Relaxed structures from a DFT study of Al(CH3)3Cl adsorbed on Cu(111)

They can include metastable forms and reference structures, such as a clean host or a free molecule. Learned potentials proposed many of the starting structures, and made any amorphous part.

A slab (AlC3ClCu64H9), relaxed in rev-vdW-DF2 with the first 32 atoms held:
78
Lattice="10.2041 0 0 -5.102 8.837 0 0 0 25" pbc="T T F"
Cu 1.276 0.736 6
Cu 3.826 0.736 6
Cu 6.378 0.736 6
Cu 8.929 0.736 6
Cu 0 2.946 6
Cu 2.551 2.946 6
Cu 5.102 2.946 6
Cu 7.653 2.946 6
Cu -1.276 5.155 6
Cu 1.275 5.155 6
Cu 3.826 5.155 6
Cu 6.378 5.155 6
Cu -2.551 7.364 6
Cu 0 7.364 6
Cu 2.551 7.364 6
Cu 5.102 7.364 6
Cu 0 0 8.083
Cu 2.551 0 8.083
Cu 5.102 0 8.083
Cu 7.653 0 8.083
Cu -1.276 2.209 8.083
Cu 1.275 2.209 8.083
Cu 3.826 2.209 8.083
Cu 6.378 2.209 8.083
Cu -2.551 4.418 8.083
Cu 0 4.418 8.083
Cu 2.551 4.418 8.083
Cu 5.102 4.418 8.083
Cu -3.827 6.628 8.083
Cu -1.276 6.628 8.083
Cu 1.276 6.628 8.083
Cu 3.826 6.628 8.083
Cu 5.072 1.493 10.145
Cu -1.31 3.701 10.143
Cu 1.249 3.701 10.141
Cu 3.798 3.699 10.136
Cu 6.345 3.699 10.144
Cu -2.584 5.908 10.143
Cu -0.031 5.91 10.148
Cu 2.522 5.906 10.141
Cu -1.306 8.122 10.144
Cu 1.243 8.123 10.145
Cu -0.03 1.487 10.153
Cu 2.506 1.487 10.162
Cu 7.631 1.486 10.173
Cu 5.068 5.923 10.161
Cu -3.867 8.125 10.163
Cu 3.8 8.12 10.153
Cu 1.27 0.787 12.235
Cu 3.793 0.76 12.202
Cu 6.321 0.757 12.213
Cu 8.872 0.769 12.21
Cu -0.027 3.003 12.17
Cu 2.522 2.982 12.202
Cu 5.059 2.972 12.202
Cu 7.607 2.986 12.208
Cu -1.314 5.188 12.206
Cu 1.235 5.18 12.206
Cu 3.781 5.165 12.203
Cu 6.34 5.175 12.2
Cu 5.056 7.345 12.232
Cu -2.572 7.378 12.187
Cu -0.046 7.384 12.207
Cu 2.489 7.362 12.172
Cl 10.083 0.086 14.231
H 6.346 0.622 14.408
H 7.777 3.149 14.396
H -0.698 3.283 14.863
H 1.901 7.911 15.032
C -1.703 3.004 15.231
C 6.795 0.125 15.301
Al 8.417 1.122 15.868
H -1.978 3.749 15.999
H 5.998 0.11 16.065
C 9.356 0.624 17.523
H 0.161 1.063 17.574
H 4.359 8.37 17.631
H 8.801 0.986 18.404

A slab (AlC3ClCu64H9), relaxed in rev-vdW-DF2 with the first 32 atoms held:
78
Lattice="10.2041 0 0 -5.102 8.837 0 0 0 25" pbc="T T F"
Cu 1.276 0.736 6
Cu 3.826 0.736 6
Cu 6.378 0.736 6
Cu 8.929 0.736 6
Cu 0 2.946 6
Cu 2.551 2.946 6
Cu 5.102 2.946 6
Cu 7.653 2.946 6
Cu -1.276 5.155 6
Cu 1.275 5.155 6
Cu 3.826 5.155 6
Cu 6.378 5.155 6
Cu -2.551 7.364 6
Cu 0 7.364 6
Cu 2.551 7.364 6
Cu 5.102 7.364 6
Cu 0 0 8.083
Cu 2.551 0 8.083
Cu 5.102 0 8.083
Cu 7.653 0 8.083
Cu -1.276 2.209 8.083
Cu 1.275 2.209 8.083
Cu 3.826 2.209 8.083
Cu 6.378 2.209 8.083
Cu -2.551 4.418 8.083
Cu 0 4.418 8.083
Cu 2.551 4.418 8.083
Cu 5.102 4.418 8.083
Cu -3.827 6.628 8.083
Cu -1.276 6.628 8.083
Cu 1.276 6.628 8.083
Cu 3.826 6.628 8.083
Cu 2.521 1.494 10.143
Cu 5.069 1.494 10.145
Cu 3.797 3.702 10.145
Cu -2.585 5.909 10.144
Cu -0.026 5.91 10.142
Cu 2.523 5.907 10.136
Cu 5.07 5.907 10.144
Cu -3.86 8.116 10.143
Cu -1.307 8.119 10.148
Cu 1.247 8.114 10.141
Cu -0.04 1.496 10.163
Cu 7.627 1.492 10.153
Cu -1.305 3.696 10.153
Cu 1.231 3.696 10.162
Cu 6.356 3.694 10.173
Cu 3.792 8.132 10.162
Cu 1.255 0.748 12.187
Cu 6.316 0.732 12.171
Cu 8.883 0.716 12.234
Cu 3.781 0.754 12.206
Cu -0.005 2.996 12.234
Cu 2.517 2.968 12.201
Cu 5.046 2.965 12.213
Cu 7.598 2.978 12.209
Cu -1.303 5.211 12.172
Cu 1.246 5.19 12.202
Cu 3.784 5.18 12.202
Cu 6.333 5.194 12.209
Cu -2.59 7.395 12.207
Cu -0.04 7.388 12.207
Cu 2.506 7.372 12.203
Cu 5.066 7.382 12.201
Cl 8.819 2.276 14.229
H 5.062 2.838 14.393
H 6.547 5.331 14.419
H 5.737 1.262 14.928
H -1.956 5.469 14.97
C 5.516 2.293 15.255
C -2.972 5.168 15.284
Al 7.134 3.272 15.871
H 4.719 2.224 16.017
H -3.293 5.886 16.059
C 8.042 2.71 17.523
H 8.139 1.616 17.592
H -1.153 3.142 17.61
H 7.471 3.041 18.408

A slab (AlC3ClCu64H9), relaxed in rev-vdW-DF2 with the first 32 atoms held:
78
Lattice="10.2041 0 0 -5.102 8.837 0 0 0 25" pbc="T T F"
Cu 1.276 0.736 6
Cu 3.826 0.736 6
Cu 6.378 0.736 6
Cu 8.929 0.736 6
Cu 0 2.946 6
Cu 2.551 2.946 6
Cu 5.102 2.946 6
Cu 7.653 2.946 6
Cu -1.276 5.155 6
Cu 1.275 5.155 6
Cu 3.826 5.155 6
Cu 6.378 5.155 6
Cu -2.551 7.364 6
Cu 0 7.364 6
Cu 2.551 7.364 6
Cu 5.102 7.364 6
Cu 0 0 8.083
Cu 2.551 0 8.083
Cu 5.102 0 8.083
Cu 7.653 0 8.083
Cu -1.276 2.209 8.083
Cu 1.275 2.209 8.083
Cu 3.826 2.209 8.083
Cu 6.378 2.209 8.083
Cu -2.551 4.418 8.083
Cu 0 4.418 8.083
Cu 2.551 4.418 8.083
Cu 5.102 4.418 8.083
Cu -3.827 6.628 8.083
Cu -1.276 6.628 8.083
Cu 1.276 6.628 8.083
Cu 3.826 6.628 8.083
Cu 2.519 1.488 10.141
Cu 5.069 1.492 10.146
Cu 3.796 3.703 10.142
Cu 6.343 3.703 10.138
Cu 2.515 5.906 10.145
Cu 5.071 5.913 10.139
Cu -3.86 8.117 10.14
Cu -1.309 8.116 10.143
Cu 1.246 8.115 10.14
Cu 3.799 8.123 10.149
Cu -0.038 1.507 10.179
Cu 7.628 1.484 10.151
Cu -1.301 3.703 10.162
Cu 1.238 3.7 10.155
Cu -2.568 5.899 10.169
Cu -0.036 5.9 10.162
Cu 1.252 0.747 12.197
Cu 6.324 0.748 12.191
Cu 8.885 0.737 12.23
Cu 3.788 0.755 12.21
Cu -0.028 2.95 12.24
Cu 2.535 2.956 12.188
Cu 5.055 2.965 12.207
Cu 7.579 2.954 12.159
Cu 1.275 5.199 12.195
Cu 3.795 5.177 12.201
Cu 6.321 5.184 12.198
Cu -2.594 7.395 12.207
Cu -0.038 7.404 12.191
Cu 2.513 7.385 12.197
Cu 5.067 7.381 12.204
Cu -1.339 5.197 12.254
H 8.498 0.9 14.25
Cl -0.311 4.233 14.282
H 6.555 3.11 14.364
H -0.031 0.974 14.932
C 9.101 1.04 15.184
C 6.776 3.426 15.409
H 6.651 4.521 15.451
H 8.854 0.178 15.827
Al -1.605 2.829 15.914
H 5.985 2.976 16.034
H 0.324 3.261 17.59
C -0.761 3.453 17.578
H -0.911 4.532 17.739
H -1.191 2.932 18.45

A slab (AlC3ClCu64H9), relaxed in rev-vdW-DF2 with the first 32 atoms held:
78
Lattice="10.2041 0 0 -5.102 8.837 0 0 0 25" pbc="T T F"
Cu 1.276 0.736 6
Cu 3.826 0.736 6
Cu 6.378 0.736 6
Cu 8.929 0.736 6
Cu 0 2.946 6
Cu 2.551 2.946 6
Cu 5.102 2.946 6
Cu 7.653 2.946 6
Cu -1.276 5.155 6
Cu 1.275 5.155 6
Cu 3.826 5.155 6
Cu 6.378 5.155 6
Cu -2.551 7.364 6
Cu 0 7.364 6
Cu 2.551 7.364 6
Cu 5.102 7.364 6
Cu 0 0 8.083
Cu 2.551 0 8.083
Cu 5.102 0 8.083
Cu 7.653 0 8.083
Cu -1.276 2.209 8.083
Cu 1.275 2.209 8.083
Cu 3.826 2.209 8.083
Cu 6.378 2.209 8.083
Cu -2.551 4.418 8.083
Cu 0 4.418 8.083
Cu 2.551 4.418 8.083
Cu 5.102 4.418 8.083
Cu -3.827 6.628 8.083
Cu -1.276 6.628 8.083
Cu 1.276 6.628 8.083
Cu 3.826 6.628 8.083
Cu -0.03 1.49 10.139
Cu 2.516 1.495 10.148
Cu 5.069 1.488 10.142
Cu 7.624 1.491 10.146
Cu -1.307 3.698 10.143
Cu 3.79 3.694 10.149
Cu 6.345 3.7 10.148
Cu -2.583 5.913 10.14
Cu 5.074 5.914 10.138
Cu -3.858 8.123 10.137
Cu 1.247 3.714 10.175
Cu -0.029 5.912 10.154
Cu 2.516 5.912 10.153
Cu -1.298 8.112 10.16
Cu 1.244 8.108 10.165
Cu 3.783 8.111 10.163
Cu 1.232 0.754 12.198
Cu 3.785 0.762 12.201
Cu 6.341 0.778 12.188
Cu 8.894 0.765 12.202
Cu -0.055 2.954 12.192
Cu 2.524 2.954 12.231
Cu 5.073 2.963 12.205
Cu 7.607 2.965 12.211
Cu -1.347 5.165 12.175
Cu 1.23 5.159 12.213
Cu 3.824 5.169 12.167
Cu 6.339 5.177 12.208
Cu -2.605 7.388 12.204
Cu -0.077 7.404 12.234
Cu 2.551 7.405 12.235
Cu 5.078 7.386 12.204
Cl 1.247 6.537 14.233
H 2.169 2.94 14.282
H -0.699 3.388 14.546
H 3.444 4.131 14.777
C 2.606 3.509 15.141
H -1.409 4.813 15.347
C -0.695 3.982 15.484
H 3.033 2.751 15.819
Al 1.133 4.616 15.911
H -1.112 3.325 16.266
C 1.491 5.669 17.533
H 2.467 6.177 17.491
H 0.721 6.438 17.705
H 1.503 5.017 18.422

A slab (AlC3ClCu64H9), relaxed in rev-vdW-DF2 with the first 32 atoms held:
78
Lattice="10.2041 0 0 -5.102 8.837 0 0 0 25" pbc="T T F"
Cu 1.276 0.736 6
Cu 3.826 0.736 6
Cu 6.378 0.736 6
Cu 8.929 0.736 6
Cu 0 2.946 6
Cu 2.551 2.946 6
Cu 5.102 2.946 6
Cu 7.653 2.946 6
Cu -1.276 5.155 6
Cu 1.275 5.155 6
Cu 3.826 5.155 6
Cu 6.378 5.155 6
Cu -2.551 7.364 6
Cu 0 7.364 6
Cu 2.551 7.364 6
Cu 5.102 7.364 6
Cu 0 0 8.083
Cu 2.551 0 8.083
Cu 5.102 0 8.083
Cu 7.653 0 8.083
Cu -1.276 2.209 8.083
Cu 1.275 2.209 8.083
Cu 3.826 2.209 8.083
Cu 6.378 2.209 8.083
Cu -2.551 4.418 8.083
Cu 0 4.418 8.083
Cu 2.551 4.418 8.083
Cu 5.102 4.418 8.083
Cu -3.827 6.628 8.083
Cu -1.276 6.628 8.083
Cu 1.276 6.628 8.083
Cu 3.826 6.628 8.083
Cu -0.029 1.492 10.142
Cu 2.517 1.494 10.146
Cu 5.07 1.488 10.142
Cu 7.625 1.491 10.146
Cu -1.305 3.697 10.145
Cu 3.793 3.695 10.146
Cu 6.346 3.701 10.148
Cu -2.583 5.914 10.139
Cu 5.075 5.914 10.139
Cu -3.858 8.123 10.137
Cu 1.245 3.714 10.176
Cu -0.028 5.912 10.154
Cu 2.517 5.913 10.154
Cu -1.297 8.112 10.159
Cu 1.245 8.108 10.165
Cu 3.783 8.112 10.164
Cu 1.235 0.756 12.2
Cu 3.785 0.763 12.2
Cu 6.341 0.778 12.187
Cu 8.895 0.766 12.202
Cu -0.052 2.955 12.203
Cu 2.525 2.955 12.219
Cu 5.074 2.963 12.205
Cu 7.608 2.965 12.21
Cu -1.346 5.167 12.175
Cu 1.232 5.158 12.214
Cu 3.826 5.169 12.167
Cu 6.341 5.178 12.207
Cu -2.604 7.389 12.204
Cu -0.077 7.404 12.231
Cu 2.553 7.405 12.237
Cu 5.079 7.388 12.204
Cl 1.259 6.553 14.228
H 2.466 2.974 14.336
H -0.427 3.205 14.509
H 3.6 4.308 14.781
C 2.821 3.627 15.171
H -1.274 4.619 15.198
C -0.515 3.846 15.415
H 3.315 2.951 15.891
Al 1.249 4.62 15.892
H -0.931 3.199 16.207
C 1.469 5.698 17.522
H 2.402 6.283 17.508
H 0.635 6.401 17.67
H 1.507 5.049 18.413
